Relaxed structures: GaSb/In0.875Ga0.125As0.4375Sb0.5625 on GaSb(001)

Each layer is strained to the substrate's lattice, and an alloy is one quasirandom cell.

Bulk In0.875Ga0.125As0.4375Sb0.5625, strained in its (001) plane (7 As, 2 Ga, 14 In and 9 Sb atoms), relaxed in r2SCAN+rVV10:
32
Lattice="8.6394 0 0 0 8.6394 0 0 0 12.9136" pbc="T T T"
In 0.033 4.239 0.676
In 0.11 0.078 0.774
In 4.305 4.356 0.811
In 4.196 8.618 0.906
As 2.109 0.042 2.475
Sb 6.512 0.022 2.453
Sb 2.131 4.287 2.489
Sb 6.518 4.284 2.481
In 2.082 6.582 4.027
In 2.165 2.063 4.149
In 6.574 6.49 4.169
In 6.443 2.13 4.289
As 0.049 2.149 5.707
As 0.064 6.497 5.682
As 4.234 2.036 5.801
Sb 4.272 6.572 5.754
In 0.121 4.338 7.193
In 0.105 8.628 7.216
Ga 4.193 0.068 7.311
In 4.195 4.226 7.295
Sb 6.408 0.047 8.732
Sb 6.511 4.278 8.83
As 2.218 8.582 8.82
As 2.125 4.394 8.907
Ga 2.175 6.504 10.25
In 2.108 2.15 10.349
In 6.456 6.522 10.435
In 6.584 2.117 10.562
Sb 0.138 6.516 11.95
As 0.087 2.122 12.045
Sb 4.17 6.513 11.988
Sb 4.282 2.14 12.091

A superlattice of the two layers (11 As, 26 Ga, 22 In and 37 Sb atoms), relaxed in r2SCAN:
96
Lattice="8.6394 0 0 0 8.6394 0 0 0 37.6974" pbc="T T T"
Ga 0.012 4.311 0.742
Ga 8.633 0.01 0.766
Ga 4.328 0.091 0.809
Ga 4.304 4.232 0.779
Sb 2.151 0.02 2.3
Sb 6.489 0.02 2.314
Sb 2.15 4.298 2.3
Sb 6.486 4.303 2.275
Ga 2.139 2.158 3.842
Ga 6.501 2.172 3.836
Ga 2.16 6.48 3.8
Ga 6.474 6.472 3.797
Sb 4.321 2.163 5.34
Sb 4.318 6.477 5.333
Sb 8.637 6.478 5.329
Sb 8.638 2.163 5.377
Ga -0.001 4.33 6.875
Ga 4.318 4.321 6.866
Ga 4.32 8.638 6.863
Ga 8.637 8.63 6.873
Sb 2.161 4.323 8.393
Sb 6.476 4.323 8.393
Sb 2.161 8.636 8.395
Sb 6.476 8.635 8.394
Ga 2.159 2.163 9.918
Ga 6.476 2.16 9.916
Ga 2.16 6.476 9.921
Ga 6.477 6.479 9.92
Sb 4.318 2.162 11.446
Sb 8.636 2.163 11.442
Sb 4.319 6.475 11.441
Sb 8.637 6.475 11.444
Ga 0.003 -0.001 12.962
Ga 4.325 4.323 12.976
Ga 8.63 4.319 12.979
Ga 4.314 8.633 12.961
Sb 2.16 4.323 14.488
Sb 6.475 4.322 14.52
Sb 2.159 8.632 14.491
Sb 6.477 8.633 14.473
Ga 6.466 2.132 16.015
Ga 2.17 2.161 16.003
Ga 2.149 6.473 16.027
Ga 6.482 6.503 16.035
Sb 0.004 2.142 17.498
Sb 4.312 2.134 17.535
Sb 4.312 6.507 17.539
Sb 8.638 6.49 17.562
In 4.351 4.32 19.238
In 0.069 0.032 19.305
In 4.239 0.002 19.335
In 8.607 4.28 19.253
As 2.141 0.03 20.911
Sb 2.168 4.29 20.925
Sb 6.487 0.032 20.977
Sb 6.47 4.268 21.029
In 2.116 6.578 22.487
In 2.169 2.06 22.593
In 6.555 6.493 22.676
In 6.442 2.12 22.819
As 0.082 6.494 24.137
As 0.071 2.147 24.183
As 4.216 2.035 24.284
Sb 4.266 6.572 24.258
In 0.124 4.342 25.664
In 0.112 8.622 25.685
Ga 4.187 0.073 25.792
In 4.193 4.22 25.781
Sb 6.408 0.047 27.201
Sb 6.515 4.276 27.309
As 2.219 8.583 27.293
As 2.123 4.391 27.383
Ga 2.178 6.506 28.709
In 2.119 2.146 28.821
In 6.452 6.525 28.913
In 6.584 2.11 29.04
Sb 0.149 6.53 30.405
As 0.099 2.107 30.503
Sb 4.158 6.52 30.46
Sb 4.28 2.141 30.579
In 0.058 4.239 32.009
In 0.13 0.077 32.163
In 4.281 4.369 32.204
In 4.172 8.615 32.309
Sb 6.517 0.013 33.809
Sb 6.55 4.301 33.787
As 2.099 0.045 33.911
Sb 2.099 4.294 33.882
In 6.623 6.473 35.504
In 2.033 6.571 35.458
In 2.145 2.09 35.575
In 6.482 2.159 35.579
As 8.636 2.146 37.126
As 4.314 2.15 37.109
Sb 4.316 6.491 37.064
As 0.019 6.496 37.151
